Relaxed surfaces of ZnTa2O6 (Pbcn)

Miller indices refer to the conventional cell with roughly a = 4.7 Å, b = 17.1 Å, c = 5.1 Å. A slab's termination, or an adsorbate's site, needn't be the most stable one. Unless it was free, the lattice is the bulk crystal's, which may come from another functional.

A (131) slab (96 O, 32 Ta and 16 Zn atoms), relaxed in r2SCAN:
144
Lattice="6.9101 0 0 2.7078 19.9984 0 0 0 26.3724" pbc="T T F"
O 3.451 4.132 7.26
O 6.908 10.96 7.599
O 3.109 17.512 7.592
O 5.735 1.911 7.7
Zn 3.933 2.366 7.72
O 4.237 11.037 7.709
O 1.04 3.699 7.969
O 2.061 8.895 7.976
O 7.302 17.173 7.973
O 2.371 1.292 8.099
O 5.092 15.459 8.145
Ta 2.382 5.09 8.398
Zn 3.918 9.26 8.423
O 6.882 13.502 8.423
Ta 0.452 2.015 8.521
O 7.604 6.212 8.538
O 3.949 6.438 8.499
O 5.918 8.4 8.497
Ta 5.508 12.003 8.597
O 2.058 15.021 8.579
Zn 8.542 18.604 8.576
Ta 6.955 15.531 8.656
Ta 7.508 9.62 8.751
Ta 3.534 16.313 8.842
O 3.167 19.964 8.858
Ta 5.76 6.485 9.092
Zn 1.927 13.042 9.067
Ta 5.04 19.594 9.271
O 7.006 19.739 9.393
O 4.085 13.072 9.55
O 1.81 11.158 9.633
O 4.905 17.759 9.616
O 5.649 4.638 9.721
O 6 10.923 10.008
O 2.701 4.372 10.076
O 9.224 17.387 10.165
O 7.234 2.403 10.355
O 3.706 9.151 10.479
O 6.857 15.691 10.525
O 7.883 8.998 10.653
O 4.684 2.155 10.899
O 5.671 7.088 10.903
O 4.085 15.48 10.855
O 2.36 0.31 10.982
O 1.876 13.684 11.145
Ta 2.285 10.428 11.344
Ta 4.44 0.332 11.395
Ta 5.821 3.677 11.363
Ta 3.882 13.725 11.422
Zn 5.428 17.058 11.546
O 2.703 6.637 11.592
O 8.976 19.873 11.558
Zn 7.662 7.394 11.664
O 5.857 13.351 11.661
O 7.434 4.846 11.767
O 3.701 11.621 11.759
O 7.019 18.307 11.793
Ta 4.126 7.938 11.923
Zn 0.782 1.202 11.983
Ta 2.391 4.647 11.989
Zn 5.711 11.095 11.952
Ta 8.916 17.774 11.99
Ta 7.312 14.502 12.096
O 4.448 4.585 12.294
O 3.915 17.951 12.437
O 7.799 11.178 12.48
O 2.329 2.804 12.592
O 8.637 15.99 12.628
O 5.502 9.257 12.68
O 2.758 9.084 12.81
O 6.43 2.585 12.994
O 6.061 15.736 13.12
O 4.055 0.7 13.252
O 3.686 13.85 13.378
O 7.358 7.352 13.562
O 1.479 0.446 13.744
O 4.614 7.179 13.692
O 7.787 13.632 13.78
O 2.317 5.257 13.892
O 8.909 18.483 13.935
O 5.668 11.851 14.079
Ta 2.804 1.933 14.276
Zn 4.405 5.341 14.42
Ta 5.99 8.498 14.45
Ta 7.726 11.788 14.383
Zn 2.424 15.234 14.39
Ta 3.908 18.66 14.383
O 6.415 4.815 14.613
O 2.682 11.589 14.606
O 5.805 18.127 14.58
O 4.259 3.085 14.711
Zn 2.454 9.042 14.709
O 7.413 9.799 14.781
O 3.848 16.561 14.814
Zn 7.395 19.376 14.827
Ta 6.235 2.711 14.951
Ta 0.921 6.008 15.028
Ta 4.295 12.759 15.009
Ta 5.676 16.104 14.977
O 1.33 2.751 15.227
O 7.756 16.126 15.39
O 6.031 0.956 15.517
O 4.445 9.348 15.47
O 5.432 14.281 15.473
O 2.233 7.438 15.72
O 3.259 0.745 15.847
O 6.41 7.284 15.893
O 2.882 14.033 16.018
O 3.6 19.047 16.207
O 7.415 12.064 16.297
O 4.116 5.512 16.364
O 1.396 5.278 16.74
O 4.467 11.798 16.651
O 6.032 3.364 16.823
O 7.919 18.675 16.757
O 5.818 16.695 16.98
Ta 7.784 16.84 17.101
Zn 1.279 3.393 17.305
Ta 4.356 9.951 17.28
Ta 6.582 0.123 17.53
O 2.747 16.47 17.515
Ta 2.608 6.815 17.622
Ta 3.161 0.904 17.717
O 1.148 1.414 17.793
Ta 4.609 4.433 17.775
O 2.512 10.224 17.834
Zn 4.281 17.83 17.797
O 3.234 2.934 17.95
Zn 6.198 7.175 17.949
O 4.198 8.035 17.876
O 6.167 9.997 17.873
Ta 2.754 14.42 17.851
Ta 7.734 11.346 17.975
O 5.025 0.976 18.227
O 7.745 15.143 18.274
O 1.145 7.54 18.396
O 2.166 12.737 18.404
O 5.522 19.261 18.4
O 5.879 5.399 18.664
Zn 6.183 14.069 18.653
O 4.381 14.525 18.673
O 3.208 5.476 18.774
O 2.805 18.922 18.78
O 6.665 12.303 19.112

A (131) slab (96 O, 32 Ta and 16 Zn atoms), relaxed in r2SCAN:
144
Lattice="6.9101 0 0 2.7078 19.9984 0 0 0 27.0376" pbc="T T F"
O 5.788 0.524 7.348
O 3.29 7.774 7.878
O 3.19 12.76 7.976
O 2.295 3.953 8.059
O 7.434 12.919 8.118
O 4.686 5.605 8.231
O 3.969 18.955 8.305
O 5.188 10.6 8.403
O 8.435 17.305 8.496
O 5.789 3.193 8.553
O 6.966 8.015 8.609
Ta 3.949 3.886 8.845
Zn 7.022 11.173 8.839
O 3.321 15.328 8.791
Ta 5.648 1.147 8.948
O 3.741 1.793 8.933
Zn 0.701 3.583 8.945
Ta 5.133 7.328 8.884
O 2.145 10.201 8.866
Zn 2.214 0.524 9.02
Ta 8.747 13.875 8.962
O 5.453 16.843 8.952
Ta 3.425 17.353 8.981
Ta 3.736 11.413 9.147
Ta 2.019 8.215 9.155
Zn 5.243 14.781 9.461
O 0.657 1.546 9.598
Ta 6.998 17.789 9.637
O 7.347 15.022 9.879
O 8.066 19.454 9.926
O 1.949 6.408 9.984
O 5.038 12.906 9.988
O 4.004 8.288 10.067
O 5.785 6.332 10.391
O 2.273 12.775 10.365
O 5.638 19.144 10.416
O 3.639 4.21 10.644
O 6.832 10.928 10.829
O 3.239 17.495 10.825
O 1.005 3.89 11.013
O 1.727 8.816 11.135
O 4.062 10.858 11.092
O 5.638 2.051 11.247
O 7.384 17.229 11.346
O 5.18 15.504 11.515
Ta 2.133 5.449 11.588
Ta 0.528 2.085 11.71
O 2.541 1.601 11.783
Ta 5.412 12.113 11.752
Zn 3.823 9.043 11.887
Zn 8.698 18.922 11.945
O 2.209 15.186 12.012
Ta 7.156 15.303 11.967
O 0.621 0.093 12.064
O 5.912 8.393 12.086
O 6.939 13.41 12.107
Zn 4.051 2.796 12.156
O 3.692 6.506 12.171
Ta 7.358 9.67 12.235
Ta 5.279 19.654 12.246
Ta 5.609 6.415 12.277
Zn 2.087 12.814 12.318
Ta 3.713 16.329 12.473
O 7.646 6.262 12.571
O 4.086 13.055 12.796
O 7.141 19.725 12.807
O 5.539 4.536 12.899
O 4.94 17.844 12.944
O 1.777 11.029 13
O 2.681 4.262 13.245
O 5.969 10.932 13.211
O 9.279 17.543 13.459
O 0.339 2.455 13.579
O 3.649 9.067 13.827
O 6.937 15.737 13.793
O 7.841 8.969 14.038
O 4.678 2.155 14.094
O 4.078 15.462 14.138
O 2.477 0.274 14.231
O 5.532 6.944 14.242
O 1.972 13.737 14.466
Ta 5.905 3.669 14.564
Zn 7.531 7.184 14.719
Ta 4.339 0.344 14.792
Ta 2.26 10.329 14.803
Ta 4.009 13.583 14.761
O 2.679 6.588 14.931
O 5.926 13.493 14.867
Zn 5.567 17.203 14.882
O 7.409 4.813 15.026
O 3.705 11.605 14.951
O 8.996 19.905 14.974
Zn 0.92 1.076 15.093
Ta 2.462 4.695 15.071
Zn 5.795 10.956 15.151
Ta 4.206 7.885 15.285
Ta 9.09 17.913 15.328
O 7.077 18.397 15.255
O 4.437 4.494 15.523
Ta 7.485 14.55 15.45
O 2.234 2.77 15.692
O 3.98 17.947 15.79
O 5.556 9.14 15.945
O 7.89 11.183 15.903
O 8.613 16.109 16.025
O 6.379 2.504 16.213
O 2.786 9.07 16.208
O 5.979 15.788 16.393
O 3.98 0.854 16.621
O 3.833 13.667 16.647
O 7.345 7.224 16.673
O 4.58 7.093 17.049
O 5.614 11.711 16.97
O 1.552 0.544 17.112
O 7.669 13.59 17.054
O 2.271 4.976 17.158
Ta 2.62 2.21 17.401
O 8.961 18.453 17.439
Zn 4.375 5.217 17.577
Ta 5.882 8.585 17.891
Ta 7.599 11.784 17.883
Zn 7.404 19.475 18.018
Ta 6.193 2.645 18.056
O 4.165 3.155 18.086
Ta 0.871 6.123 18.075
Zn 8.917 16.415 18.093
O 5.877 18.205 18.104
Ta 3.969 18.852 18.089
O 6.297 4.67 18.247
Zn 2.596 8.825 18.199
O 7.473 9.797 18.172
Ta 4.485 12.671 18.154
Ta 5.669 16.112 18.193
O 2.652 11.983 18.428
O 1.183 2.693 18.542
O 3.829 16.806 18.485
O 4.43 9.398 18.634
O 5.649 1.043 18.733
O 4.932 14.393 18.806
O 2.184 7.08 18.919
O 7.323 16.045 18.978
O 6.428 7.238 19.062
O 6.328 12.224 19.159
O 3.83 19.475 19.69

A (001) slab (72 O, 24 Ta and 12 Zn atoms), relaxed in r2SCAN:
108
Lattice="4.7068 0 0 0 17.1189 0 0 0 29.3506" pbc="T T F"
O 2.103 0.158 6.817
O 0.25 8.718 6.817
O 2.031 3.533 7.258
O 0.322 12.092 7.258
O 1.188 6.159 7.479
O 1.166 14.719 7.479
Zn 2.524 1.818 7.577
Zn 4.536 10.377 7.577
Ta 0.203 7.567 8.245
Ta 2.15 16.127 8.245
Ta 2.282 4.899 8.464
Ta 0.072 13.458 8.464
O 3.441 6.454 8.66
O 3.619 15.014 8.66
O 3.23 0.697 9.099
O 3.83 9.257 9.099
O 3.758 3.852 9.261
O 3.302 12.412 9.261
O 1.159 7.972 9.862
O 1.195 16.531 9.862
O 1.303 5.042 10.078
O 1.051 13.601 10.078
O 1.23 2.306 10.181
O 1.123 10.866 10.181
Ta 2.385 0.94 10.814
Ta 4.675 9.499 10.814
Ta 0.002 3.677 10.871
Ta 2.351 12.237 10.871
Zn 2.259 6.813 11.012
Zn 0.094 15.372 11.012
O 3.673 2.158 11.614
O 3.387 10.717 11.614
O 3.717 7.898 11.695
O 3.343 16.458 11.695
O 3.517 4.951 11.801
O 3.544 13.51 11.801
O 1.314 0.582 12.453
O 1.039 9.141 12.453
O 1.151 3.612 12.571
O 1.202 12.171 12.571
O 1.279 6.358 12.691
O 1.074 14.917 12.691
Zn 0.054 1.756 13.438
Ta 2.41 4.754 13.406
Ta 0.012 7.613 13.408
Zn 2.299 10.316 13.438
Ta 4.65 13.314 13.406
Ta 2.341 16.173 13.408
O 3.456 6.38 14.173
O 3.604 14.939 14.173
O 3.381 0.61 14.297
O 3.63 3.577 14.286
O 3.68 9.17 14.297
O 3.431 12.136 14.286
O 1.276 4.983 15.064
O 1.027 7.949 15.054
O 1.077 13.542 15.064
O 1.326 16.509 15.054
O 1.103 2.179 15.178
O 1.25 10.739 15.178
Ta 2.366 0.946 15.943
Ta 0.057 3.805 15.944
Zn 2.408 6.803 15.913
Ta 4.695 9.506 15.943
Ta 2.297 12.365 15.944
Zn 4.652 15.363 15.913
O 3.632 2.202 16.66
O 3.428 10.761 16.66
O 3.504 4.948 16.78
O 3.556 13.507 16.78
O 3.667 7.977 16.898
O 3.393 16.537 16.898
O 1.163 3.609 17.55
O 1.19 12.168 17.55
O 1.364 0.661 17.656
O 1.319 6.401 17.736
O 0.99 9.221 17.656
O 1.034 14.961 17.736
Zn 4.612 1.747 18.339
Zn 2.448 10.306 18.339
Ta 2.356 4.882 18.48
Ta 0.032 7.62 18.536
Ta 4.705 13.442 18.48
Ta 2.322 16.179 18.536
O 3.583 6.253 19.169
O 3.477 14.813 19.169
O 3.656 3.518 19.273
O 3.404 12.077 19.273
O 3.512 0.588 19.488
O 3.548 9.147 19.488
O 1.405 4.707 20.09
O 0.948 13.266 20.09
O 0.877 7.862 20.252
O 1.477 16.422 20.252
O 1.088 2.105 20.691
O 1.266 10.665 20.691
Ta 4.635 3.66 20.887
Ta 2.425 12.22 20.887
Ta 2.557 0.992 21.106
Ta 4.503 9.552 21.106
Zn 0.171 6.742 21.774
Zn 2.183 15.301 21.774
O 3.541 2.4 21.872
O 3.519 10.96 21.872
O 4.384 5.027 22.093
O 2.676 13.586 22.093
O 4.457 8.401 22.533
O 2.603 16.961 22.533

A (130) slab (72 O, 24 Ta and 12 Zn atoms), relaxed in r2SCAN:
108
Lattice="5.0593 0 0 0 22.191 0 0 0 25.0144" pbc="T T F"
O 3.581 1.569 6.569
O 4.008 12.665 6.569
O 3.482 9.68 6.93
O 4.107 20.776 6.93
O 4.258 6.467 7.009
O 3.331 17.562 7.009
Ta 3.66 0.284 7.717
Ta 3.929 11.38 7.717
Ta 3.595 7.971 7.819
Ta 3.994 19.067 7.819
Zn 4.253 4.859 7.945
Zn 3.335 15.954 7.945
O 0.551 3.614 8.278
O 1.94 7.514 8.313
O 1.979 14.71 8.278
O 0.59 18.61 8.313
O 0.611 11.014 8.366
O 1.918 22.11 8.366
O 4.634 0.842 9.283
O 2.955 11.938 9.283
O 2.968 4.691 9.443
O 4.521 8.314 9.425
O 4.621 15.787 9.443
O 3.068 19.41 9.425
Ta 1.314 3.761 9.919
Ta 1.216 14.856 9.919
Ta 1.193 0.146 10.137
Zn 1.274 7.344 10.115
Ta 1.336 11.241 10.137
Zn 1.255 18.44 10.115
O 2.063 1.967 10.236
O 0.383 5.604 10.196
O 0.467 13.063 10.236
O 2.146 16.7 10.196
O 2.221 9.503 10.343
O 0.308 20.598 10.343
O 4.774 10.525 11.037
O 2.815 21.621 11.037
O 4.761 3.375 11.066
O 2.828 14.47 11.066
O 3.1 6.98 11.159
O 4.489 18.076 11.159
Ta 3.85 5.177 11.311
Ta 3.805 8.889 11.291
Ta 3.739 16.273 11.311
Ta 3.784 19.984 11.291
Zn 3.747 1.755 11.447
Zn 3.842 12.851 11.447
O 2.229 4.311 11.844
O 0.3 15.407 11.844
O 0.408 0.657 11.94
O 2.122 11.753 11.94
O 0.456 8.025 11.995
O 2.074 19.12 11.995
O 2.986 9.061 13.019
O 4.603 20.156 13.019
O 4.651 5.333 13.075
O 2.938 16.428 13.075
O 2.83 1.679 13.17
O 4.759 12.774 13.17
Zn 1.312 4.234 13.567
Zn 1.218 15.33 13.567
Ta 1.209 0.813 13.703
Ta 1.275 8.197 13.723
Ta 1.32 11.908 13.703
Ta 1.254 19.292 13.723
O 0.298 2.615 13.949
O 0.57 10.105 13.855
O 2.231 13.71 13.949
O 1.959 21.2 13.855
O 2.244 6.56 13.977
O 0.285 17.656 13.977
O 4.751 7.583 14.671
O 2.838 18.678 14.671
O 4.676 0.386 14.818
O 2.997 4.023 14.778
O 2.913 11.481 14.818
O 4.592 15.118 14.778
Ta 3.866 5.844 14.878
Zn 3.804 9.741 14.899
Ta 3.723 16.94 14.878
Zn 3.785 20.837 14.899
Ta 3.745 2.229 15.095
Ta 3.844 13.325 15.095
O 2.091 1.299 15.571
O 1.991 8.771 15.589
O 0.439 12.394 15.571
O 0.539 19.867 15.589
O 0.426 5.147 15.732
O 2.104 16.243 15.732
O 3.141 6.071 16.649
O 4.448 17.167 16.649
O 4.508 2.375 16.736
O 4.469 9.571 16.702
O 3.081 13.471 16.736
O 3.12 20.667 16.702
Zn 0.806 1.131 17.07
Zn 1.724 12.227 17.07
Ta 1.065 9.114 17.195
Ta 1.464 20.21 17.195
Ta 1.4 5.706 17.297
Ta 1.13 16.801 17.297
O 1.728 10.619 18.006
O 0.801 21.714 18.006
O 0.953 7.405 18.084
O 1.577 18.501 18.084
O 1.478 4.421 18.445
O 1.052 15.516 18.445

A (010) slab (24 O, 8 Ta and 4 Zn atoms), relaxed in r2SCAN:
36
Lattice="4.7068 0 0 0 5.0593 0 0 0 30.8074" pbc="T T F"
O 3.309 2.534 7.366
O 1.398 5.055 7.366
Zn 0 1.265 8.011
Ta 2.353 3.794 8.281
O 0.928 2.788 9.107
O 3.779 4.801 9.107
O 1.344 0.162 10.419
O 3.362 2.368 10.419
Ta 0 3.794 10.65
Ta 2.353 1.265 11.64
O 1.138 2.827 11.863
O 3.568 4.762 11.863
O 1.274 0.486 13.194
O 3.433 2.044 13.194
Zn 2.353 3.794 13.677
Ta 0 1.265 14.432
O 1.032 2.885 14.812
O 3.675 4.704 14.812
O 1.032 0.355 15.995
O 3.675 2.175 15.995
Ta 0 3.794 16.375
Zn 2.353 1.265 17.131
O 1.274 3.015 17.614
O 3.433 4.574 17.614
O 1.138 0.298 18.944
O 3.568 2.232 18.944
Ta 2.353 3.794 19.168
Ta 0 1.265 20.158
O 1.344 2.691 20.388
O 3.362 4.897 20.388
O 0.928 0.258 21.7
O 3.779 2.271 21.7
Ta 2.353 1.265 22.526
Zn 0 3.794 22.797
O 3.309 0.004 23.441
O 1.398 2.525 23.441
